Relaxed structures from a DFT study of Y on Ta's site at the top of the slip by 1/2[1-11] on (110) in Ta (Im-3m)

They can include metastable forms and reference structures, such as a clean host or a free molecule. Learned potentials proposed many of the starting structures, and made any amorphous part.

A guest at one site (Ta107Y), relaxed in r2SCAN with the slip held:
108
Lattice="7.6326 -5.3971 0 1.9081 10.7941 0 -1.4311 0 21.1746" pbc="T T T"
Ta 5.722 -4.045 1.079
Ta 1.91 -1.353 1.081
Ta 4.772 -1.349 1.084
Ta 7.631 -1.348 1.086
Ta 0.95 1.345 1.082
Ta 3.817 1.344 1.081
Ta 6.681 1.355 1.079
Ta 2.86 4.044 1.081
Ta 5.723 4.049 1.076
Ta 8.589 4.053 1.08
Ta 1.911 6.748 1.084
Ta 4.771 6.744 1.085
Ta 3.817 -2.7 3.423
Ta 6.675 -2.7 3.422
Ta 0 0 3.42
Ta 2.861 -0.01 3.422
Ta 5.722 0.001 3.418
Ta 1.912 2.695 3.404
Ta 4.77 2.699 3.413
Ta 7.627 2.703 3.402
Ta 0.955 5.398 3.418
Ta 3.819 5.396 3.418
Ta 6.679 5.406 3.419
Ta 2.867 8.097 3.42
Ta 4.774 -1.346 5.743
Ta 7.635 -1.346 5.729
Ta 3.817 1.338 5.727
Ta 0.973 1.364 5.694
Ta 6.675 1.367 5.716
Ta 2.866 4.029 5.716
Ta 8.568 4.035 5.69
Ta 5.724 4.059 5.726
Ta 1.906 6.742 5.727
Ta 4.767 6.743 5.742
Ta 5.71 -4.031 5.752
Ta 1.921 -1.367 5.75
Ta 3.818 -2.697 8.092
Ta 6.687 -2.496 8.087
Ta 2.951 -0.002 8.118
Ta 5.731 0.087 8.089
Ta 1.924 2.712 8.084
Ta 4.771 2.701 8.076
Ta 7.615 2.686 8.083
Ta 3.811 5.313 8.088
Ta 0.953 5.398 8.082
Ta 6.588 5.4 8.12
Ta 2.856 7.89 8.082
Y 0.001 -0.006 8.184
Ta 5.263 -2.748 10.579
Ta 4.328 -0.016 10.6
Ta 7.166 -0.028 10.581
Ta 0.493 2.701 10.6
Ta 3.355 2.713 10.585
Ta 6.19 2.682 10.585
Ta 2.378 5.42 10.58
Ta 5.213 5.413 10.6
Ta 1.414 8.092 10.598
Ta 4.274 8.149 10.577
Ta 1.492 0.036 10.704
Ta 8.046 5.367 10.704
Ta 6.202 -1.358 12.933
Ta 3.338 -1.345 12.933
Ta 5.254 1.346 12.934
Ta 1.43 4.056 12.94
Ta 4.289 4.051 12.934
Ta 0.48 6.737 12.94
Ta 6.203 6.743 12.933
Ta 3.339 6.757 12.932
Ta -0.48 1.347 12.962
Ta 2.393 1.363 12.956
Ta 7.147 4.033 12.956
Ta 2.384 9.446 12.96
Ta 5.241 -2.699 15.252
Ta 1.428 0.002 15.272
Ta 4.295 0.001 15.255
Ta 7.158 -0.002 15.252
Ta 0.468 2.702 15.259
Ta 3.337 2.703 15.253
Ta 6.204 2.693 15.254
Ta 2.385 5.398 15.251
Ta 5.246 5.397 15.254
Ta 8.111 5.396 15.271
Ta 1.441 8.092 15.261
Ta 4.297 8.097 15.253
Ta 6.201 -1.351 17.591
Ta 3.343 -1.349 17.591
Ta -0.477 1.35 17.6
Ta 5.248 1.349 17.589
Ta 2.387 1.351 17.594
Ta 1.428 4.048 17.594
Ta 4.292 4.048 17.589
Ta 7.154 4.046 17.594
Ta 0.477 6.746 17.596
Ta 3.34 6.747 17.589
Ta 6.2 6.745 17.591
Ta 2.387 9.446 17.601
Ta 5.248 -2.697 19.925
Ta 1.433 0.001 19.927
Ta 4.296 0 19.925
Ta 7.158 0 19.923
Ta 0.477 2.699 19.925
Ta 3.338 2.697 19.92
Ta 6.202 2.699 19.919
Ta 2.385 5.396 19.925
Ta 5.244 5.397 19.922
Ta 8.108 5.398 19.927
Ta 1.432 8.094 19.927
Ta 4.293 8.095 19.925

A guest at one site (Ta107Y), relaxed in r2SCAN with the slip held:
108
Lattice="7.6326 -5.3971 0 1.9081 10.7941 0 -1.4311 0 21.1746" pbc="T T T"
Ta 5.72 -4.042 1.077
Ta 1.912 -1.354 1.078
Ta 4.77 -1.349 1.074
Ta 7.629 -1.346 1.079
Ta 0.955 1.349 1.073
Ta 3.821 1.345 1.078
Ta 6.681 1.353 1.075
Ta 5.724 4.049 1.08
Ta 8.581 4.043 1.056
Ta 2.868 4.053 1.058
Ta 1.907 6.746 1.08
Ta 4.768 6.742 1.076
Ta -0.033 -0.05 3.332
Ta 1.944 2.748 3.334
Ta 3.81 -2.709 3.424
Ta 6.671 -2.69 3.41
Ta 2.872 -0.01 3.411
Ta 5.73 0.01 3.424
Ta 4.774 2.699 3.416
Ta 7.632 2.705 3.415
Ta 0.953 5.403 3.417
Ta 3.815 5.392 3.415
Ta 6.674 5.399 3.415
Ta 2.862 8.088 3.417
Ta 5.62 -4.043 5.747
Ta 1.944 -1.446 5.746
Ta 4.77 -1.349 5.745
Ta 7.596 -1.252 5.749
Ta 3.921 1.346 5.748
Ta 5.726 4.047 5.746
Ta 1.908 6.745 5.745
Y 0.953 1.352 5.755
Ta 6.692 1.368 5.754
Ta 8.582 4.041 5.761
Ta 2.868 4.054 5.761
Ta 4.757 6.726 5.753
Ta 3.819 -2.706 8.102
Ta 6.67 -2.693 8.124
Ta 2.869 -0.007 8.121
Ta 5.723 0.01 8.102
Ta 4.765 2.707 8.113
Ta 7.632 2.699 8.113
Ta 0.952 5.412 8.112
Ta 3.819 5.398 8.115
Ta 6.683 5.39 8.111
Ta 2.863 8.079 8.109
Ta -0.017 -0.054 8.198
Ta 1.925 2.751 8.201
Ta 5.252 -2.694 10.585
Ta 1.426 -0.006 10.618
Ta 4.288 -0.004 10.583
Ta 7.155 -0.001 10.589
Ta 0.479 2.705 10.619
Ta 3.352 2.693 10.623
Ta 6.204 2.697 10.587
Ta 2.384 5.391 10.592
Ta 5.247 5.396 10.588
Ta 8.095 5.404 10.622
Ta 1.433 8.101 10.591
Ta 4.295 8.096 10.586
Ta 3.34 -1.355 12.933
Ta 6.202 -1.343 12.933
Ta -0.477 1.354 12.95
Ta 5.247 1.351 12.934
Ta 1.432 4.05 12.944
Ta 4.294 4.048 12.946
Ta 7.154 4.047 12.943
Ta 0.477 6.749 12.933
Ta 3.339 6.744 12.933
Ta 6.202 6.745 12.935
Ta 2.384 9.443 12.944
Ta 2.385 1.345 12.951
Ta 5.246 -2.696 15.248
Ta 4.293 -0.001 15.249
Ta 7.155 0.004 15.248
Ta 4.293 8.093 15.247
Ta 1.432 -0.003 15.255
Ta 0.477 2.701 15.255
Ta 3.341 2.698 15.257
Ta 6.203 2.701 15.252
Ta 2.385 5.396 15.253
Ta 5.247 5.396 15.252
Ta 8.11 5.397 15.253
Ta 1.432 8.093 15.252
Ta 3.339 -1.349 17.586
Ta 6.201 -1.348 17.584
Ta -0.477 1.349 17.584
Ta 2.386 1.348 17.587
Ta 5.247 1.349 17.591
Ta 1.431 4.047 17.588
Ta 4.293 4.049 17.588
Ta 7.157 4.048 17.587
Ta 0.476 6.746 17.587
Ta 3.34 6.747 17.589
Ta 6.201 6.747 17.585
Ta 2.385 9.443 17.586
Ta 5.245 -2.696 19.916
Ta 1.434 -0.003 19.917
Ta 4.291 -0.002 19.925
Ta 7.151 -0.001 19.92
Ta 0.474 2.692 19.912
Ta 3.341 2.695 19.919
Ta 6.204 2.703 19.918
Ta 2.382 5.394 19.917
Ta 5.246 5.401 19.917
Ta 8.114 5.404 19.91
Ta 1.434 8.095 19.92
Ta 4.295 8.097 19.924

A guest at one site (Ta107Y), relaxed in r2SCAN with the slip held:
108
Lattice="7.6326 -5.3971 0 1.9081 10.7941 0 -1.4311 0 21.1746" pbc="T T T"
Ta 0.992 1.4 0.984
Ta 8.551 3.996 0.982
Ta 5.715 -4.036 1.067
Ta 1.917 -1.359 1.068
Ta 4.773 -1.34 1.079
Ta 7.627 -1.343 1.077
Ta 3.822 1.347 1.076
Ta 6.679 1.353 1.069
Ta 2.861 4.044 1.069
Ta 5.72 4.05 1.075
Ta 1.912 6.739 1.077
Ta 4.766 6.737 1.079
Ta 3.816 -2.698 3.433
Ta 6.654 -2.594 3.44
Y 0.001 -0.002 3.409
Ta 2.962 0.008 3.437
Ta 5.738 0.023 3.434
Ta 1.92 2.711 3.431
Ta 4.771 2.698 3.436
Ta 7.62 2.687 3.432
Ta 0.955 5.398 3.436
Ta 3.803 5.374 3.433
Ta 6.577 5.391 3.437
Ta 2.888 7.992 3.437
Ta 5.716 -4.038 5.769
Ta 1.914 -1.358 5.77
Ta 4.776 -1.343 5.759
Ta 7.633 -1.348 5.769
Ta 3.822 1.345 5.77
Ta 0.986 1.391 5.839
Ta 6.68 1.35 5.772
Ta 2.863 4.045 5.772
Ta 8.553 4.007 5.839
Ta 5.72 4.051 5.769
Ta 1.909 6.745 5.77
Ta 4.764 6.741 5.758
Ta 3.817 -2.699 8.115
Ta 6.673 -2.699 8.112
Ta 0 0.001 8.119
Ta 2.865 -0.008 8.112
Ta 5.726 0.004 8.114
Ta 1.916 2.696 8.131
Ta 4.771 2.695 8.113
Ta 7.624 2.702 8.13
Ta 0.955 5.399 8.108
Ta 3.815 5.393 8.114
Ta 6.674 5.404 8.11
Ta 2.867 8.098 8.112
Ta 5.246 -2.703 10.589
Ta 1.429 0.002 10.594
Ta 4.29 0 10.588
Ta 7.156 -0.003 10.593
Ta 0.471 2.7 10.596
Ta 3.34 2.705 10.597
Ta 6.202 2.692 10.595
Ta 2.384 5.4 10.591
Ta 5.251 5.396 10.588
Ta 8.113 5.395 10.592
Ta 1.438 8.096 10.597
Ta 4.293 8.098 10.59
Ta 3.34 -1.347 12.933
Ta 6.201 -1.348 12.934
Ta -0.477 1.35 12.932
Ta 2.386 1.351 12.936
Ta 5.249 1.35 12.934
Ta 1.429 4.047 12.936
Ta 4.292 4.049 12.933
Ta 7.157 4.046 12.931
Ta 0.477 6.745 12.936
Ta 3.339 6.745 12.933
Ta 6.2 6.746 12.932
Ta 2.387 9.444 12.934
Ta 5.247 -2.697 15.243
Ta 1.433 0 15.244
Ta 4.294 0.001 15.247
Ta 7.156 0 15.245
Ta 0.477 2.697 15.246
Ta 3.339 2.698 15.244
Ta 6.202 2.7 15.244
Ta 2.385 5.397 15.249
Ta 5.246 5.398 15.241
Ta 8.109 5.397 15.24
Ta 1.431 8.094 15.245
Ta 4.294 8.095 15.245
Ta 3.339 -1.351 17.588
Ta 6.198 -1.35 17.583
Ta -0.48 1.342 17.573
Ta 2.388 1.346 17.581
Ta 5.249 1.353 17.582
Ta 1.428 4.045 17.582
Ta 4.29 4.052 17.579
Ta 7.159 4.054 17.572
Ta 0.48 6.746 17.582
Ta 3.341 6.749 17.589
Ta 6.199 6.749 17.576
Ta 2.388 9.442 17.578
Ta 5.243 -2.694 19.914
Ta 1.434 -0.006 19.914
Ta 4.294 0.004 19.915
Ta 7.155 0 19.918
Ta 0.483 2.707 19.892
Ta 3.339 2.698 19.916
Ta 6.195 2.692 19.891
Ta 2.383 5.393 19.916
Ta 5.245 5.403 19.913
Ta 8.111 5.397 19.904
Ta 1.437 8.092 19.915
Ta 4.293 8.094 19.917

A guest at one site (Ta107Y), relaxed in r2SCAN with the slip held:
108
Lattice="7.6326 -5.3971 0 1.9081 10.7941 0 -1.4311 0 21.1746" pbc="T T T"
Ta 4.77 -1.349 1.091
Ta 7.601 -1.245 1.092
Y 0.953 1.35 1.088
Ta 3.925 1.353 1.087
Ta 6.695 1.374 1.092
Ta 5.725 4.048 1.089
Ta 8.577 4.035 1.09
Ta 2.872 4.06 1.09
Ta 1.908 6.746 1.09
Ta 4.754 6.722 1.091
Ta 7.524 6.743 1.09
Ta 3.847 9.34 1.088
Ta 3.811 -2.704 3.444
Ta 5.731 0.007 3.443
Ta 4.774 2.696 3.447
Ta 0.951 5.402 3.446
Ta 6.674 5.4 3.447
Ta 2.865 8.091 3.446
Ta 6.67 -2.691 3.456
Ta -0.035 -0.048 3.53
Ta 2.873 -0.008 3.455
Ta 1.942 2.744 3.532
Ta 7.634 2.702 3.452
Ta 3.815 5.395 3.452
Ta 5.72 -4.046 5.765
Ta 1.912 -1.353 5.764
Ta 4.769 -1.348 5.765
Ta 7.626 -1.346 5.764
Ta 0.953 1.349 5.774
Ta 3.821 1.349 5.766
Ta 6.679 1.352 5.764
Ta 5.726 4.048 5.762
Ta 8.582 4.039 5.785
Ta 2.868 4.056 5.784
Ta 1.909 6.745 5.761
Ta 4.77 6.743 5.765
Ta 3.817 -2.695 8.104
Ta 6.678 -2.698 8.109
Ta 0.004 0.002 8.113
Ta 2.864 0.001 8.111
Ta 5.722 -0.001 8.103
Ta 1.907 2.697 8.114
Ta 4.773 2.697 8.109
Ta 7.634 2.7 8.109
Ta 0.948 5.395 8.106
Ta 3.813 5.393 8.109
Ta 6.678 5.399 8.108
Ta 2.867 8.095 8.106
Ta 5.246 -2.699 10.585
Ta 1.431 -0.001 10.587
Ta 4.292 -0.002 10.586
Ta 7.156 0.001 10.583
Ta 0.478 2.7 10.586
Ta 3.341 2.697 10.588
Ta 6.202 2.701 10.588
Ta 2.385 5.398 10.587
Ta 5.247 5.396 10.587
Ta 8.108 5.398 10.585
Ta 1.431 8.097 10.587
Ta 4.294 8.093 10.583
Ta 3.34 -1.351 12.927
Ta 6.203 -1.349 12.925
Ta -0.477 1.35 12.922
Ta 2.387 1.348 12.926
Ta 5.247 1.348 12.931
Ta 1.432 4.048 12.926
Ta 4.293 4.048 12.927
Ta 7.154 4.047 12.926
Ta 0.476 6.746 12.925
Ta 3.339 6.748 12.929
Ta 6.201 6.747 12.925
Ta 2.384 9.445 12.925
Ta 5.244 -2.697 15.236
Ta 1.433 -0.002 15.236
Ta 4.293 -0.003 15.245
Ta 7.153 -0.001 15.24
Ta 0.474 2.694 15.232
Ta 3.342 2.695 15.239
Ta 6.204 2.701 15.24
Ta 2.383 5.395 15.239
Ta 5.245 5.399 15.238
Ta 8.113 5.403 15.231
Ta 1.434 8.097 15.239
Ta 4.294 8.098 15.245
Ta 3.339 -1.351 17.576
Ta 6.197 -1.346 17.577
Ta -0.476 1.35 17.569
Ta 2.39 1.346 17.577
Ta 5.248 1.352 17.578
Ta 4.292 4.048 17.58
Ta 7.15 4.041 17.556
Ta 1.437 4.056 17.556
Ta 0.476 6.747 17.579
Ta 3.338 6.743 17.577
Ta 6.198 6.749 17.577
Ta 2.39 9.441 17.576
Ta 0.513 2.748 19.825
Ta 8.074 5.349 19.823
Ta 5.237 -2.689 19.905
Ta 1.443 -0.009 19.903
Ta 4.298 0.008 19.918
Ta 7.152 0.005 19.912
Ta 3.344 2.696 19.912
Ta 6.202 2.702 19.906
Ta 2.384 5.393 19.906
Ta 5.243 5.399 19.912
Ta 1.434 8.091 19.912
Ta 4.288 8.086 19.919

A guest at one site (Ta107Y), relaxed in r2SCAN with the slip held:
108
Lattice="7.6326 -5.3971 0 1.9081 10.7941 0 -1.4311 0 21.1746" pbc="T T T"
Ta 5.72 -4.056 1.102
Ta 4.78 -1.359 1.112
Ta 7.638 -1.34 1.101
Ta 6.682 1.346 1.107
Ta 0.942 1.361 1.111
Ta 5.725 4.042 1.113
Ta 8.583 4.049 1.105
Ta 2.861 4.054 1.105
Ta 1.91 6.75 1.113
Ta 4.773 6.741 1.105
Ta 3.849 1.396 1.192
Ta 3.78 9.399 1.19
Ta 3.821 -2.701 3.445
Ta 6.68 -2.698 3.447
Ta -0.005 0.005 3.444
Ta 5.728 -0.006 3.445
Ta 1.903 2.702 3.445
Ta 7.632 2.698 3.444
Ta 0.956 5.401 3.444
Ta 3.817 5.398 3.443
Ta 6.677 5.394 3.446
Ta 2.861 0 3.455
Ta 4.775 2.705 3.467
Ta 2.858 8.088 3.465
Ta 5.724 -4.047 5.755
Ta 4.772 -1.35 5.763
Ta 7.633 -1.352 5.755
Ta 1.91 -1.343 5.766
Ta 3.813 1.345 5.768
Ta 6.681 1.344 5.761
Ta 0.95 1.352 5.763
Ta 2.861 4.048 5.759
Ta 5.724 4.044 5.76
Ta 8.583 4.05 5.761
Ta 1.91 6.749 5.761
Ta 4.775 6.748 5.759
Ta 3.818 -2.696 8.102
Ta 6.678 -2.7 8.1
Ta -0.002 0 8.102
Ta 2.863 0.002 8.103
Ta 5.727 0.001 8.104
Ta 1.908 2.699 8.103
Ta 4.767 2.698 8.103
Ta 7.633 2.695 8.103
Ta 0.956 5.394 8.099
Ta 3.816 5.398 8.102
Ta 6.677 5.396 8.1
Ta 2.863 8.098 8.1
Ta 5.248 -2.697 10.581
Ta 1.431 -0.002 10.577
Ta 4.295 0 10.578
Ta 7.157 0.001 10.581
Ta 0.475 2.696 10.578
Ta 3.338 2.696 10.58
Ta 6.201 2.702 10.577
Ta 2.386 5.396 10.578
Ta 5.246 5.4 10.581
Ta 8.107 5.396 10.576
Ta 1.434 8.097 10.577
Ta 4.293 8.095 10.577
Ta 3.343 -1.352 12.918
Ta 6.202 -1.35 12.925
Ta 2.384 1.343 12.914
Ta 5.251 1.347 12.92
Ta -0.479 1.35 12.917
Ta 1.427 4.046 12.922
Ta 4.291 4.045 12.919
Ta 7.153 4.053 12.919
Ta 3.341 6.746 12.921
Ta 6.201 6.749 12.926
Ta 0.477 6.75 12.921
Ta 2.388 9.449 12.912
Ta 5.246 -2.699 15.233
Ta 1.432 0 15.226
Ta 4.298 -0.005 15.236
Ta 7.157 0.003 15.235
Ta 0.472 2.701 15.235
Ta 3.344 2.706 15.215
Ta 6.202 2.699 15.236
Ta 2.384 5.397 15.238
Ta 5.246 5.393 15.236
Ta 8.106 5.403 15.236
Ta 1.426 8.089 15.213
Ta 4.298 8.092 15.235
Ta 2.421 1.395 17.49
Ta 2.352 9.398 17.488
Ta 3.351 -1.361 17.569
Ta 6.206 -1.341 17.579
Ta 5.251 1.348 17.575
Ta -0.487 1.359 17.569
Ta 4.291 4.044 17.568
Ta 1.428 4.053 17.575
Ta 7.152 4.051 17.574
Ta 3.34 6.74 17.575
Ta 6.196 6.738 17.579
Ta 0.477 6.752 17.567
Ta 5.247 -2.699 19.927
Y 1.431 0 19.927
Ta 4.402 0.005 19.927
Ta 7.171 0.025 19.927
Ta 3.347 2.71 19.928
Ta 6.201 2.699 19.927
Ta 0.446 2.808 19.928
Ta 2.385 5.397 19.927
Ta 5.232 5.372 19.928
Ta 8.001 5.392 19.927
Ta 4.325 7.986 19.927
Ta 1.424 8.084 19.927
